Relaxed structures: P42/nmc HfO2(001) on R-3 MgTiO3(0001)

5 cells of HfO2(001) on 3 of MgTiO3(0001), with [110] along [1-210]; the film is strained by +4.0% and +0.1% in the plane and −0.6% along its normal. The learned potential PET-MAD placed the film on the substrate, for up to three pairs of terminations. DFT then relaxed up to 6 Å on each side of the interface, with the rest of the substrate held and the rest of the film rigid, and the same atoms of each slab alone.

The interface (35 Hf, 24 Mg, 142 O and 24 Ti atoms), relaxed in r2SCAN+rVV10:
225
Lattice="5.0446 0 0 -2.5223 13.1062 0 0 0 50.4" pbc="T T F"
Mg 2.52 4.367 7.126
Mg -0.003 8.736 7.126
Mg 2.519 13.105 7.126
O 1.862 0.048 7.456
O 4.069 1.589 7.455
O 1.63 2.729 7.457
O -0.661 4.417 7.456
O 1.547 5.957 7.455
O -0.892 7.098 7.457
O 1.862 8.786 7.456
O -0.976 10.326 7.455
O 1.63 11.467 7.457
Ti -0.003 2.912 8.279
Ti 2.519 7.28 8.279
Ti -0.003 11.649 8.279
Ti 2.519 1.456 8.788
Ti -0.003 5.825 8.788
Ti 2.519 10.193 8.788
O 0.848 1.591 9.653
O 3.476 2.838 9.652
O 0.72 4.308 9.652
O 3.37 5.959 9.653
O 0.954 7.207 9.652
O 3.242 8.677 9.652
O 0.847 10.328 9.653
O -1.569 11.576 9.652
O 0.72 13.045 9.652
Mg 0 0.001 10.604
Mg 2.522 4.369 10.604
Mg 0 8.738 10.604
Mg 0 2.913 11.146
Mg 2.522 7.282 11.146
Mg 0 11.651 11.146
O 1.538 0.084 12.069
O 4.203 1.29 12.069
O 1.826 2.995 12.069
O 4.061 4.453 12.069
O 1.681 5.659 12.069
O -0.697 7.363 12.069
O 1.538 8.821 12.069
O -0.842 10.028 12.069
O 1.826 11.732 12.069
Ti 2.522 1.456 12.872
Ti 0 5.825 12.872
Ti 2.522 10.194 12.872
Ti 0 0 13.485
Ti 2.522 4.369 13.485
Ti 0 8.738 13.485
O 3.364 0.166 14.288
O 0.984 1.372 14.288
O 3.219 2.83 14.288
O 0.842 4.535 14.288
O 3.506 5.741 14.288
O 0.697 7.199 14.288
O -1.68 8.903 14.288
O 0.984 10.11 14.288
O -1.826 11.568 14.288
Mg 0 2.913 15.183
Mg 2.522 7.281 15.183
Mg 0 11.65 15.183
Mg 2.522 1.456 15.775
Mg 0 5.825 15.775
Mg 2.522 10.194 15.775
O 4.348 1.538 16.671
O 1.538 2.996 16.671
O 4.203 4.203 16.671
O 1.826 5.907 16.671
O -0.984 7.365 16.671
O 1.681 8.572 16.671
O -0.697 10.276 16.671
O 1.538 11.734 16.671
O -0.842 12.94 16.671
Ti 0 0 17.473
Ti 2.522 4.369 17.473
Ti 0 8.738 17.473
Ti 0 2.913 18.087
Ti 2.522 7.281 18.087
Ti 0 11.65 18.087
O 0.697 1.374 18.889
O 3.364 3.078 18.889
O 0.984 4.285 18.889
O 3.219 5.743 18.889
O 0.842 7.447 18.889
O -1.538 8.654 18.889
O 0.697 10.112 18.889
O -1.681 11.816 18.889
O 0.984 13.022 18.889
Mg 2.542 1.464 19.827
Mg 0.012 5.809 19.828
Mg 2.491 10.203 19.752
Mg -0.047 8.699 20.34
Mg 0.034 0.001 20.393
Mg 2.55 4.393 20.386
O 1.73 2.766 21.245
O 1.759 8.83 21.227
O -1.031 10.264 21.176
O -0.683 4.497 21.312
O 1.587 5.932 21.331
O 1.629 11.509 21.265
O 1.896 0.087 21.377
O 4.157 1.492 21.367
O -0.871 7.124 21.384
Ti -0.111 11.529 22.045
Ti 0.107 2.953 22.143
Ti 2.452 7.414 22.13
Ti 2.679 1.504 22.744
Ti 0.013 5.847 22.733
Ti 2.41 10.272 22.67
O 3.531 2.958 23.347
O -1.603 11.609 23.345
O 0.743 4.341 23.405
O 3.166 8.758 23.375
O 0.737 10.371 23.391
O 1.026 1.75 23.496
O 1.042 7.192 23.479
O 3.629 6.029 24.045
Mg 2.527 4.389 24.058
Mg -0.077 8.7 24.058
Mg 0.28 0.132 24.175
O 3.357 0.376 24.175
O -1.287 12.87 25.843
O 2.038 4.757 25.88
O -0.456 8.023 25.852
O 4.389 2.367 25.975
O 1.916 10.113 25.956
Hf 2.986 0.928 26.207
Hf 3.337 6.364 26.201
Hf 0.638 3.603 26.891
Hf -2.084 11.462 26.995
Hf 0.783 8.957 27.117
O -0.529 5.292 27.373
O 1.336 12.714 27.431
O 1.881 2.059 27.526
O 2.043 7.339 27.462
O -0.616 10.304 27.842
O 1.825 4.7 28.484
O -0.381 2.768 28.567
O -0.33 7.845 28.59
O 1.904 10.289 28.587
O -1.141 12.691 28.561
Hf 0.916 6.375 29.218
Hf 0.543 11.846 29.277
Hf 0.774 1.315 29.433
Hf 3.314 3.899 29.522
Hf -1.617 9.125 29.588
O 4.333 0.073 30.253
O -0.478 5.315 30.326
O 2.007 7.72 30.289
O 2.095 2.53 30.408
O -0.332 10.47 30.482
O 2.117 5.108 31.021
O -0.586 13.098 31.01
O -0.426 2.557 31.062
O -0.602 7.943 31.129
O 2.273 10.244 31.091
Hf 3.455 1.11 32.021
Hf 0.933 3.731 32.021
Hf 3.455 6.352 32.021
Hf 0.933 8.974 32.021
Hf -1.589 11.595 32.021
O 2.2 2.426 33.033
O -0.322 5.047 33.033
O 2.2 7.669 33.033
O -0.322 10.29 33.033
O 2.2 12.911 33.033
O -0.321 2.426 33.569
O 2.201 5.047 33.569
O -0.321 7.669 33.569
O 2.201 10.29 33.569
O -0.321 12.911 33.569
Hf 0.933 1.11 34.582
Hf 3.456 3.731 34.582
Hf 0.933 6.353 34.582
Hf -1.589 8.974 34.582
Hf 0.933 11.595 34.582
O 2.2 2.417 35.594
O -0.322 5.038 35.594
O 2.2 7.66 35.594
O -0.322 10.281 35.594
O 2.2 12.902 35.594
O -0.324 2.418 36.13
O 2.198 5.039 36.13
O -0.324 7.66 36.13
O 2.198 10.282 36.13
O -0.324 12.903 36.13
Hf 3.455 1.11 37.143
Hf 0.933 3.731 37.143
Hf 3.455 6.352 37.143
Hf 0.933 8.974 37.143
Hf -1.589 11.595 37.143
O 2.215 2.44 38.126
O -0.307 5.062 38.126
O 2.215 7.683 38.126
O -0.307 10.304 38.126
O 2.215 12.925 38.126
O -0.311 2.431 38.769
O 2.211 5.052 38.769
O -0.311 7.673 38.769
O 2.211 10.295 38.769
O -0.311 12.916 38.769
Hf 0.921 1.095 39.738
Hf 3.443 3.716 39.738
Hf 0.921 6.337 39.738
Hf -1.602 8.959 39.738
Hf 0.921 11.58 39.738
O 2.206 2.388 40.677
O -0.316 5.01 40.677
O 2.206 7.631 40.677
O -0.316 10.252 40.677
O 2.206 12.873 40.677
O -0.313 2.38 41.462
O 2.209 5.002 41.462
O -0.313 7.623 41.462
O 2.209 10.244 41.462
O -0.313 12.865 41.462
Hf 3.462 1.076 42.355
Hf 0.94 3.697 42.355
Hf 3.462 6.318 42.355
Hf 0.94 8.94 42.355
Hf -1.582 11.561 42.355
O 2.204 2.386 43.264
O -0.318 5.008 43.264
O 2.204 7.629 43.264
O -0.318 10.25 43.264
O 2.204 12.871 43.264

The strained slab of P42/nmc HfO2(001) alone (35 Hf and 70 O atoms), relaxed in r2SCAN+rVV10:
105
Lattice="5.0446 0 0 -2.5223 13.1062 0 0 0 30.72" pbc="T T F"
O 4.575 1.24 6.626
O 2.053 3.861 6.624
O -0.47 6.483 6.626
O 2.053 9.103 6.624
O -0.469 11.725 6.625
Hf 0.741 2.523 7.493
Hf 3.263 5.144 7.492
Hf 0.741 7.766 7.494
Hf -1.782 10.386 7.492
Hf 0.741 13.008 7.493
O 2.192 1.407 8.335
O -0.329 4.03 8.336
O 2.193 6.648 8.335
O -0.33 9.272 8.336
O 2.193 11.892 8.335
O -0.099 1.72 9.334
O 2.423 4.338 9.332
O -0.097 6.963 9.335
O 2.422 9.581 9.332
O -0.097 12.204 9.333
Hf 1.391 0.597 10.215
Hf 3.913 3.219 10.215
Hf 1.392 5.838 10.214
Hf -1.131 8.462 10.216
Hf 1.392 11.081 10.214
O 2.486 2.038 11.131
O -0.036 4.66 11.132
O 2.486 7.279 11.131
O -0.036 9.903 11.132
O 2.486 12.522 11.131
O -0.147 2.225 11.918
O 2.376 4.844 11.917
O -0.148 7.469 11.919
O 2.377 10.086 11.917
O -0.148 12.71 11.918
Hf 3.448 1.103 12.875
Hf 0.925 3.724 12.875
Hf 3.448 6.345 12.875
Hf 0.925 8.967 12.875
Hf -1.597 11.588 12.875
O 2.193 2.419 13.887
O -0.329 5.04 13.887
O 2.193 7.662 13.887
O -0.329 10.283 13.887
O 2.193 12.904 13.887
O -0.328 2.419 14.423
O 2.194 5.04 14.423
O -0.328 7.662 14.423
O 2.194 10.283 14.423
O -0.328 12.904 14.423
Hf 0.926 1.103 15.436
Hf 3.448 3.724 15.436
Hf 0.926 6.346 15.436
Hf -1.596 8.967 15.436
Hf 0.926 11.588 15.436
O 2.193 2.41 16.448
O -0.329 5.031 16.448
O 2.193 7.653 16.448
O -0.329 10.274 16.448
O 2.193 12.895 16.448
O -0.331 2.411 16.984
O 2.191 5.032 16.984
O -0.331 7.654 16.984
O 2.191 10.275 16.984
O -0.331 12.896 16.984
Hf 3.448 1.103 17.997
Hf 0.925 3.724 17.997
Hf 3.448 6.345 17.997
Hf 0.925 8.967 17.997
Hf -1.597 11.588 17.997
O 2.208 2.433 18.98
O -0.315 5.055 18.98
O 2.208 7.676 18.98
O -0.315 10.297 18.98
O 2.208 12.918 18.98
O -0.319 2.424 19.623
O 2.204 5.045 19.623
O -0.319 7.667 19.623
O 2.204 10.288 19.623
O -0.319 12.909 19.623
Hf 0.913 1.088 20.592
Hf 3.435 3.709 20.592
Hf 0.913 6.33 20.592
Hf -1.609 8.952 20.592
Hf 0.913 11.573 20.592
O 2.199 2.381 21.53
O -0.324 5.003 21.53
O 2.199 7.624 21.53
O -0.324 10.245 21.53
O 2.199 12.866 21.53
O -0.321 2.373 22.316
O 2.202 4.995 22.316
O -0.321 7.616 22.316
O 2.202 10.237 22.316
O -0.321 12.858 22.316
Hf 3.455 1.069 23.209
Hf 0.933 3.69 23.209
Hf 3.455 6.311 23.209
Hf 0.933 8.933 23.209
Hf -1.59 11.554 23.209
O 2.197 2.379 24.118
O -0.326 5.001 24.118
O 2.197 7.622 24.118
O -0.326 10.243 24.118
O 2.197 12.864 24.118
